Relaxed surfaces of Li3ZnGaAuAs3 (C2221)

Miller indices refer to the conventional cell with roughly a = 17.8 Å, b = 6.0 Å, c = 6.0 Å. A slab's termination, or an adsorbate's site, needn't be the most stable one. Unless it was free, the lattice is the bulk crystal's, which may come from another functional.

A (310) slab (18 As, 6 Au, 6 Ga, 18 Li and 6 Zn atoms), relaxed in r2SCAN:
54
Lattice="5.9686 0 0 0 12.6628 0 0 0 24.9132" pbc="T T F"
As 1.206 5.135 6.926
Li 3.051 3.348 6.965
Li 3.092 11.33 6.999
Li 3.062 7.163 7.065
As 1.579 9.274 7.086
As 1.624 1.059 7.161
Au 0.419 11.52 7.628
Ga 0.313 3.033 7.7
Zn 0.377 7.278 7.73
Au 2.772 5.32 9.065
As 4.363 3.005 9.184
Zn 2.84 9.407 9.23
Li 5.937 9.474 9.175
Ga 2.956 0.895 9.266
As 4.461 7.36 9.334
As 4.352 11.498 9.341
Li 5.94 0.888 9.369
Li 5.791 5.145 9.398
Li 2.914 3.148 11.319
As 1.568 0.889 11.38
Au 5.95 3.06 11.387
As 1.442 5.287 11.428
Ga 5.892 7.308 11.436
Li 2.928 7.408 11.388
As 1.325 9.392 11.389
Zn 5.93 11.521 11.403
Li 2.966 11.363 11.529
Li 5.951 1.158 13.384
Zn 2.945 1.001 13.511
As 4.309 3.13 13.524
Li 5.913 5.114 13.525
Ga 2.908 5.214 13.477
As 4.426 7.234 13.485
Au 2.966 9.461 13.526
As 4.552 11.633 13.533
Li 5.898 9.373 13.594
Li 2.807 7.376 15.515
Li 2.955 11.634 15.544
As 1.368 1.024 15.572
As 1.476 5.161 15.579
Ga 5.941 11.626 15.647
Li 2.952 3.047 15.739
Zn 5.824 3.114 15.683
As 1.379 9.516 15.729
Au 5.756 7.202 15.849
Zn 3.361 5.244 17.183
Ga 3.297 9.489 17.213
Au 3.404 1.002 17.285
As 4.564 3.247 17.827
Li 0.077 5.359 17.848
As 4.608 11.462 17.753
Li 0.107 1.192 17.914
Li 0.067 9.174 17.948
As 4.19 7.387 17.987

A (011) slab (30 As, 10 Au, 10 Ga, 30 Li and 10 Zn atoms), relaxed in r2SCAN:
90
Lattice="8.4649 0 0 0 17.8079 0 0 0 22.9304" pbc="T T F"
As 6.37 3.118 6.87
As 2.204 9.076 6.865
Li 4.524 1.247 7.042
Li 8.306 1.475 7.041
Li 0.031 13.013 7.012
Li 4.268 13.45 6.996
Li 4.077 7.276 7.08
As 2.032 14.776 7.146
Li 0.177 7.518 7.168
As 6.276 8.845 7.21
As 6.478 14.854 7.191
As 2.156 2.948 7.256
Zn 4.324 4.054 7.734
Zn 8.436 4.104 7.694
Au 0.028 10.128 7.689
Ga 4.211 10.051 7.709
Ga 0.058 15.973 7.729
Au 4.231 15.978 7.743
Au 2.2 7.581 9.09
Au 6.288 1.754 9.158
As 4.235 11.992 9.185
As 0.046 0.106 9.251
Ga 2.121 1.584 9.312
Li 6.39 4.408 9.337
Li 2.138 4.682 9.329
As 8.421 6.002 9.302
Ga 6.374 7.49 9.296
Zn 2.119 13.456 9.294
Zn 6.37 13.483 9.303
As 4.181 0.133 9.431
As 4.346 5.977 9.375
Li 2.1 10.405 9.36
Li 6.366 10.515 9.381
Li 2.139 16.327 9.399
Li 6.344 16.491 9.397
As 0.019 12.012 9.482
As 2.075 3.074 11.375
As 6.442 8.917 11.424
As 6.208 14.852 11.446
Li 0 1.455 11.465
Li 4.232 1.68 11.465
Zn 0 4.524 11.465
Zn 4.232 4.517 11.465
Li 0 7.369 11.465
Li 4.232 7.532 11.465
As 2.023 8.917 11.506
Au 4.232 10.318 11.465
Ga 0 10.449 11.465
Li 4.232 13.151 11.465
Li 0 13.627 11.465
As 2.257 14.852 11.484
Au 0 16.325 11.465
Ga 4.232 16.401 11.465
As 6.39 3.074 11.556
As 8.445 12.012 13.448
As 4.284 0.133 13.5
Li 2.099 10.515 13.549
Li 6.326 16.327 13.531
Li 2.121 16.491 13.533
Ga 6.344 1.584 13.618
Li 2.075 4.408 13.593
Li 6.326 4.682 13.602
As 0.044 6.002 13.628
As 4.119 5.977 13.556
Ga 2.091 7.49 13.635
Li 6.364 10.405 13.571
Zn 2.095 13.483 13.627
Zn 6.346 13.456 13.636
As 8.418 0.106 13.679
As 4.23 11.992 13.746
Au 2.177 1.754 13.772
Au 6.265 7.581 13.84
Zn 0.028 4.104 15.236
Zn 4.141 4.054 15.196
Ga 4.254 10.051 15.221
Au 8.437 10.128 15.241
Au 4.234 15.978 15.187
Ga 8.406 15.973 15.201
As 6.309 2.948 15.675
As 2.189 8.845 15.72
As 1.987 14.854 15.74
Li 8.287 7.518 15.762
As 6.433 14.776 15.785
Li 3.941 1.247 15.889
Li 0.159 1.475 15.889
Li 4.388 7.276 15.85
Li 8.434 13.013 15.918
Li 4.197 13.45 15.934
As 2.095 3.118 16.061
As 6.261 9.076 16.065

A (111) slab (18 As, 6 Au, 6 Ga, 18 Li and 6 Zn atoms), relaxed in r2SCAN with the first 18 atoms held:
54
Lattice="8.4649 0 0 -2.1282 9.1519 0 0 0 25.9102" pbc="T T F"
Zn 2.128 3.834 11.228
Zn 6.361 3.85 11.232
As 0.046 5.278 11.445
As 4.211 5.221 11.684
Li 6.361 6.639 11.894
Li 2.128 6.821 11.938
Ga 0.024 0.465 12.602
Au 4.256 0.492 12.608
As 6.495 1.953 12.92
As 2.018 1.937 12.987
Li 4.256 3.159 13.242
Li 0.024 3.546 13.334
Au 0.024 6.214 13.968
Ga 4.256 6.24 13.975
As 6.3 7.701 14.248
As 2.213 7.667 14.388
Li 0.024 9.037 14.639
Li 6.385 0.066 14.683
As 4.242 6.234 7.091
As -0.025 6.312 7.43
Li 2.296 7.789 7.546
Zn 2.169 5.085 7.574
Zn 6.288 5.059 7.564
Li 6.105 7.95 7.662
Ga 4.198 1.632 8.837
As 2.171 2.918 8.766
As 6.278 2.876 8.793
Au 0.001 1.607 9.028
Li -0.008 4.296 9.092
Li 4.232 4.506 9.219
Au 4.257 7.081 9.63
Ga -0.005 7.176 9.754
As 2.068 8.661 10.012
As 6.408 8.549 10.239
Li 6.354 0.765 10.623
Li 2.137 0.953 10.66
Zn 2.177 2.829 15.386
Zn 6.368 2.812 15.418
As 4.289 4.267 15.545
As 0.021 4.194 15.825
Li 2.161 5.674 16.015
Li 6.369 5.831 16.041
Ga 2.171 8.709 16.732
Au 6.44 8.613 16.904
As 2.319 1.005 17.035
As 6.278 0.998 17.127
Li 0.064 2.119 17.427
Li 4.307 2.644 17.68
Au 4.295 5.728 17.717
Ga 0.019 5.769 17.716
As 2.078 6.856 18.434
As 6.478 6.576 18.699
Li 4.438 8.187 18.742
Li -0.108 8.39 18.853

A (311) slab (18 As, 6 Au, 6 Ga, 18 Li and 6 Zn atoms), relaxed in r2SCAN with the first 18 atoms held:
54
Lattice="8.4649 0 0 2.0802 10.9354 0 0 0 22.9665" pbc="T T F"
Ga 4.232 1.208 10.572
Au 8.465 1.23 10.588
Zn 6.337 4.847 10.567
Zn 2.104 4.86 10.577
Ga 4.208 8.499 10.572
Au 8.441 8.476 10.556
As 4.254 6.103 11.312
As 2.239 2.467 11.427
As 6.252 9.749 11.375
As 6.226 2.427 11.483
As 8.419 5.96 11.512
As 2.165 9.665 11.492
Li 8.465 3.463 12.18
Li 2.104 7.194 12.241
Li 8.441 10.839 12.241
Li 2.128 0.056 12.349
Li 6.337 7.346 12.349
Li 4.232 3.787 12.41
Ga 6.285 0.092 7.242
Ga 8.405 3.746 7.357
As 8.378 1.321 7.488
Zn 2.04 7.316 7.518
Zn 6.346 7.37 7.539
As 8.45 8.608 7.616
Au 4.099 10.924 7.644
Au 4.239 3.682 7.704
As 4.229 1.203 7.921
As 2.007 4.897 7.885
As 6.406 4.966 7.884
As 4.162 8.439 7.953
Li 4.192 6.041 8.835
Li 2.025 2.398 8.886
Li 6.344 9.734 8.872
Li 6.405 2.428 8.967
Li 8.446 6.195 9.041
Li 1.957 9.875 8.978
Zn 2.139 2.391 14.048
Ga 8.422 6.048 14.045
Zn 6.319 2.403 14.057
Ga 2.093 9.712 14.056
Au 4.186 6.002 14.308
Au 6.323 9.689 14.257
As 6.499 0.023 14.845
As 8.483 3.652 14.793
As 1.994 7.323 14.895
As 4.093 10.93 14.933
As 4.222 3.441 14.983
As 6.454 7.168 14.966
Li 4.311 8.417 15.53
Li 4.271 1.023 15.694
Li 6.266 4.748 15.72
Li 2.195 4.8 15.679
Li 8.491 1.302 15.838
Li 8.372 8.595 15.812
